Relaxed crystal structures

SrMn2F6 (P-31m), relaxed in HSE06:
{"group": "P-31m", "cell": {"a": 5.569, "c": 5.165}, "sites": [["Sr", "1a", 0, 0, 0], ["Mn", "2d", "1/3", "2/3", 0.5], ["F", "6k", 0.355, 0, 0.2815]]}

Sr7BeMn16F48 (P31m), relaxed in HSE06:
{"group": "P31m", "cell": {"a": 11.136, "c": 10.321}, "sites": [["Be", "1a", 0, 0, 0.1337], ["Sr", "1a", 0, 0, 0.5126], ["Sr", "3c", 0.5048, 0, -0.0039], ["Sr", "3c", 0.4974, 0, 0.5049], ["Mn", "2b", "1/3", "2/3", 0.2466], ["Mn", "6d", 0.1711, 0.3352, 0.2539], ["Mn", "2b", "1/3", "2/3", 0.7451], ["Mn", "6d", 0.1673, 0.3319, 0.7562], ["F", "3c", 0.1334, 0, 0.147], ["F", "3c", 0.6756, 0, 0.1474], ["F", "6d", 0.1758, 0.4948, 0.1414], ["F", "3c", 0.8244, 0, 0.3613], ["F", "3c", 0.3174, 0, 0.3519], ["F", "6d", 0.8235, 0.4972, 0.3582], ["F", "3c", 0.1785, 0, 0.6439], ["F", "3c", 0.6759, 0, 0.6372], ["F", "6d", 0.1793, 0.4969, 0.6378], ["F", "3c", 0.7979, 0, 0.8673], ["F", "3c", 0.3295, 0, 0.8586], ["F", "6d", 0.8195, 0.4945, 0.8592]]}

Sr7BeMn16F48 (Cm), relaxed in HSE06:
{"group": "Cm", "cell": {"a": 11.188, "b": 19.365, "c": 10.235, "beta": 89.86}, "sites": [["Be", "2a", 0.1746, 0, 0.9486], ["Sr", "2a", 0.5255, 0, -0.0001], ["Sr", "4b", 0.2513, 0.2552, 0.0033], ["Sr", "2a", 0.0065, 0, 0.4979], ["Sr", "2a", 0.499, 0, 0.4903], ["Sr", "4b", 0.2473, 0.2492, 0.4975], ["Mn", "4b", -0.0004, 0.1677, 0.2451], ["Mn", "4b", 0.5, 0.1648, 0.2529], ["Mn", "4b", 0.2508, 0.0846, 0.2401], ["Mn", "4b", 0.7561, 0.0843, 0.2544], ["Mn", "4b", -0.0058, 0.1635, 0.7511], ["Mn", "4b", 0.5003, 0.1724, 0.7478], ["Mn", "4b", 0.2573, 0.0866, 0.7416], ["Mn", "4b", 0.7427, 0.0816, 0.7532], ["F", "2a", 0.1904, 0, 0.098], ["F", "2a", 0.6704, 0, 0.1652], ["F", "4b", 0.4266, 0.2452, 0.1418], ["F", "4b", 0.8964, 0.1058, 0.1357], ["F", "4b", 0.4149, 0.0855, 0.1399], ["F", "4b", 0.1663, 0.1648, 0.1408], ["F", "4b", 0.6573, 0.1599, 0.1429], ["F", "2a", 0.831, 0, 0.3623], ["F", "2a", 0.315, 0, 0.3488], ["F", "4b", 0.0715, 0.2494, 0.3595], ["F", "4b", 0.0911, 0.0865, 0.3495], ["F", "4b", 0.5928, 0.0919, 0.3674], ["F", "4b", 0.338, 0.1579, 0.3629], ["F", "4b", 0.8424, 0.1622, 0.3706], ["F", "2a", 0.192, 0, 0.6387], ["F", "2a", 0.6719, 0, 0.6346], ["F", "4b", 0.4273, 0.2535, 0.6372], ["F", "4b", 0.9153, 0.0807, 0.6569], ["F", "4b", 0.4163, 0.0885, 0.6406], ["F", "4b", 0.152, 0.1564, 0.6411], ["F", "4b", 0.6625, 0.1634, 0.6431], ["F", "2a", 0.7519, 0, 0.8794], ["F", "2a", 0.3116, 0, 0.8832], ["F", "4b", 0.072, 0.2425, 0.8585], ["F", "4b", 0.1238, 0.0667, 0.8867], ["F", "4b", 0.5786, 0.0978, 0.862], ["F", "4b", 0.3342, 0.1667, 0.8497], ["F", "4b", 0.8357, 0.1612, 0.8535]]}

Sr7ZnMn16F48 (P31m), relaxed in r2SCAN:
{"group": "P31m", "cell": {"a": 11.124, "c": 10.224}, "sites": [["Zn", "1a", 0, 0, 0.1935], ["Sr", "1a", 0, 0, 0.5245], ["Sr", "3c", 0.5109, 0, -0.005], ["Sr", "3c", 0.5014, 0, 0.5048], ["Mn", "2b", "1/3", "2/3", 0.2497], ["Mn", "6d", 0.1669, 0.3378, 0.2493], ["Mn", "2b", "1/3", "2/3", 0.7362], ["Mn", "6d", 0.1685, 0.3343, 0.7595], ["F", "3c", 0.169, 0, 0.1416], ["F", "3c", 0.673, 0, 0.156], ["F", "6d", 0.1759, 0.5007, 0.14], ["F", "3c", 0.8518, 0, 0.3386], ["F", "3c", 0.3209, 0, 0.359], ["F", "6d", 0.8206, 0.5005, 0.3612], ["F", "3c", 0.1761, 0, 0.6538], ["F", "3c", 0.6872, 0, 0.6313], ["F", "6d", 0.1793, 0.4941, 0.633], ["F", "3c", 0.7769, 0, 0.8795], ["F", "3c", 0.3326, 0, 0.8583], ["F", "6d", 0.8182, 0.4897, 0.8538]]}

Sr7ZnMn16F48 (P31m), relaxed in HSE06:
{"group": "P31m", "cell": {"a": 11.186, "c": 10.3}, "sites": [["Zn", "1a", 0, 0, 0.1925], ["Sr", "1a", 0, 0, 0.5245], ["Sr", "3c", 0.5066, 0, -0.0036], ["Sr", "3c", 0.4991, 0, 0.5056], ["Mn", "2b", "1/3", "2/3", 0.2519], ["Mn", "6d", 0.1679, 0.3379, 0.2498], ["Mn", "2b", "1/3", "2/3", 0.7441], ["Mn", "6d", 0.168, 0.3339, 0.757], ["F", "3c", 0.1687, 0, 0.1444], ["F", "3c", 0.674, 0, 0.1535], ["F", "6d", 0.1761, 0.5009, 0.1426], ["F", "3c", 0.8511, 0, 0.3393], ["F", "3c", 0.3209, 0, 0.3577], ["F", "6d", 0.8222, 0.501, 0.361], ["F", "3c", 0.1793, 0, 0.6469], ["F", "3c", 0.6821, 0, 0.6324], ["F", "6d", 0.1791, 0.4974, 0.6376], ["F", "3c", 0.7905, 0, 0.8681], ["F", "3c", 0.3318, 0, 0.8572], ["F", "6d", 0.8198, 0.4934, 0.8577]]}

Sr7BeMn16F48 (Cm), relaxed in HSE06:
{"group": "Cm", "cell": {"a": 10.224, "b": 19.376, "c": 12.301, "beta": 114.48}, "sites": [["Be", "2a", 0.0342, 0, 0.1714], ["Sr", "2a", 0.2571, 0, 0.5105], ["Sr", "2a", -0.2506, 0, -0.4866], ["Sr", "2a", 0.4974, 0, -0.001], ["Sr", "4b", 0.1223, 0.2506, 0.2495], ["Sr", "4b", -0.1226, 0.2497, -0.2502], ["Mn", "4b", 0.2463, 0.1672, -0.0016], ["Mn", "4b", 0.4938, 0.169, 0.4983], ["Mn", "4b", 0.368, 0.0846, 0.2504], ["Mn", "4b", 0.1247, 0.0836, -0.2462], ["Mn", "4b", -0.2485, 0.166, -0.0045], ["Mn", "4b", 0.0035, 0.1658, 0.5025], ["Mn", "4b", -0.1354, 0.0852, 0.2541], ["Mn", "4b", -0.3672, 0.0823, -0.252], ["F", "2a", 0.1933, 0, 0.1909], ["F", "2a", -0.0109, 0, -0.3334], ["F", "4b", 0.3517, 0.2527, 0.425], ["F", "4b", 0.1046, 0.2542, -0.0706], ["F", "4b", 0.0868, 0.1031, -0.1004], ["F", "4b", 0.3377, 0.0905, 0.4101], ["F", "4b", 0.2242, 0.1646, 0.1641], ["F", "4b", -0.0296, 0.1621, -0.342], ["F", "2a", 0.2724, 0, -0.175], ["F", "2a", 0.505, 0, 0.3219], ["F", "4b", 0.3987, 0.0869, 0.0917], ["F", "4b", 0.1588, 0.0904, -0.4091], ["F", "4b", 0.5245, 0.1614, 0.3363], ["F", "4b", 0.2892, 0.1611, -0.1577], ["F", "2a", -0.2715, 0, 0.1852], ["F", "2a", -0.5222, 0, -0.3172], ["F", "4b", -0.3819, 0.0827, -0.0811], ["F", "4b", -0.1501, 0.085, 0.4154], ["F", "4b", -0.2803, 0.1589, 0.1542], ["F", "4b", -0.5269, 0.1602, -0.3374], ["F", "2a", -0.2373, 0, -0.2337], ["F", "2a", 0.0355, 0, 0.3083], ["F", "4b", -0.1051, 0.2465, 0.0727], ["F", "4b", -0.3545, 0.2504, -0.4297], ["F", "4b", -0.0525, 0.0668, 0.1218], ["F", "4b", -0.3535, 0.0935, -0.4208], ["F", "4b", 0.0216, 0.1613, 0.3355], ["F", "4b", -0.2247, 0.1638, -0.1632]]}

Sr7ZnMn16F48 (P-31m), relaxed in HSE06:
{"group": "P-31m", "cell": {"a": 11.099, "c": 10.122}, "sites": [["Sr", "1a", 0, 0, 0], ["Sr", "3f", 0.5, 0, 0], ["Sr", "3g", 0.5, 0, 0.5], ["Zn", "1b", 0, 0, 0.5], ["Mn", "4h", "1/3", "2/3", 0.2498], ["Mn", "12l", 0.1636, 0.327, 0.2588], ["F", "6k", 0.1554, 0, 0.6261], ["F", "6k", 0.1783, 0, 0.1407], ["F", "6k", 0.3211, 0, 0.8511], ["F", "6k", 0.3223, 0, 0.365], ["F", "12l", 0.1761, 0.4968, 0.1432], ["F", "12l", 0.1785, 0.4979, 0.637]]}

Sr7ZnMn16F48 (P3), relaxed in HSE06:
{"group": "P3", "cell": {"a": 11.089, "c": 10.162}, "sites": [["Sr", "1a", 0, 0, 0], ["Sr", "3d", 0.499, -0.0017, -0.0004], ["Sr", "3d", 0.4994, -0.0017, 0.4981], ["Mn", "1a", 0, 0, 0.4982], ["Zn", "1b", "1/3", "2/3", 0.2487], ["Mn", "1c", "2/3", "1/3", 0.2491], ["Mn", "1b", "1/3", "2/3", 0.7488], ["Mn", "1c", "2/3", "1/3", 0.7489], ["Mn", "3d", 0.1666, 0.333, 0.2552], ["Mn", "3d", 0.328, 0.1636, 0.2556], ["Mn", "3d", -0.1646, -0.3294, 0.7422], ["Mn", "3d", -0.3282, -0.164, 0.7422], ["F", "3d", 0.1604, 0.0004, 0.6287], ["F", "3d", -0.1618, -0.0014, 0.3679], ["F", "3d", 0.1793, -0.002, 0.139], ["F", "3d", -0.178, 0.0004, 0.8584], ["F", "3d", 0.3214, -0.0001, 0.8521], ["F", "3d", -0.3217, -0.0001, 0.1463], ["F", "3d", 0.3219, -0.0008, 0.3624], ["F", "3d", -0.3222, -0.0001, 0.6346], ["F", "3d", 0.1819, 0.5048, 0.1431], ["F", "3d", 0.4975, 0.1756, 0.142], ["F", "3d", -0.1757, -0.4978, 0.8564], ["F", "3d", -0.4974, -0.1767, 0.8563], ["F", "3d", 0.1787, 0.4981, 0.6364], ["F", "3d", 0.4985, 0.1775, 0.6366], ["F", "3d", -0.1777, -0.4978, 0.361], ["F", "3d", -0.5054, -0.1833, 0.3588]]}

Sr7Mn16GeF48 (P31m), relaxed in HSE06:
{"group": "P31m", "cell": {"a": 11.13, "c": 10.293}, "sites": [["Ge", "1a", 0, 0, 0.0274], ["Sr", "1a", 0, 0, 0.5043], ["Sr", "3c", 0.5029, 0, -0.0031], ["Sr", "3c", 0.499, 0, 0.5015], ["Mn", "2b", "1/3", "2/3", 0.2463], ["Mn", "6d", 0.1686, 0.3329, 0.251], ["Mn", "2b", "1/3", "2/3", 0.7457], ["Mn", "6d", 0.167, 0.3321, 0.7537], ["F", "3c", 0.149, 0, 0.1427], ["F", "3c", 0.6769, 0, 0.1429], ["F", "6d", 0.1762, 0.4957, 0.1397], ["F", "3c", 0.8202, 0, 0.3629], ["F", "3c", 0.3194, 0, 0.3535], ["F", "6d", 0.8231, 0.4985, 0.3569], ["F", "3c", 0.1769, 0, 0.6432], ["F", "3c", 0.6764, 0, 0.6394], ["F", "6d", 0.1782, 0.4976, 0.638], ["F", "3c", 0.8068, 0, 0.8673], ["F", "3c", 0.326, 0, 0.8593], ["F", "6d", 0.8204, 0.4965, 0.8587]]}
